Relaxed crystal structures

Cr2Te3 (P-31c), relaxed in r2SCAN:
{"group": "P-31c", "cell": {"a": 6.892, "c": 12.51}, "sites": [["Cr", "2b", 0, 0, 0], ["Cr", "2c", "1/3", "2/3", 0.25], ["Cr", "4f", "1/3", "2/3", -0.0085], ["Te", "12i", 0.3289, -0.0077, 0.3791]]}

Cr2Te3 (Ia-3), relaxed in r2SCAN:
{"group": "Ia-3", "cell": {"a": 12.83}, "sites": [["Cr", "8b", 0.25, 0.25, 0.25], ["Cr", "24d", 0.4532, 0, 0.25], ["Te", "48e", 0.3913, 0.1605, 0.3852]]}
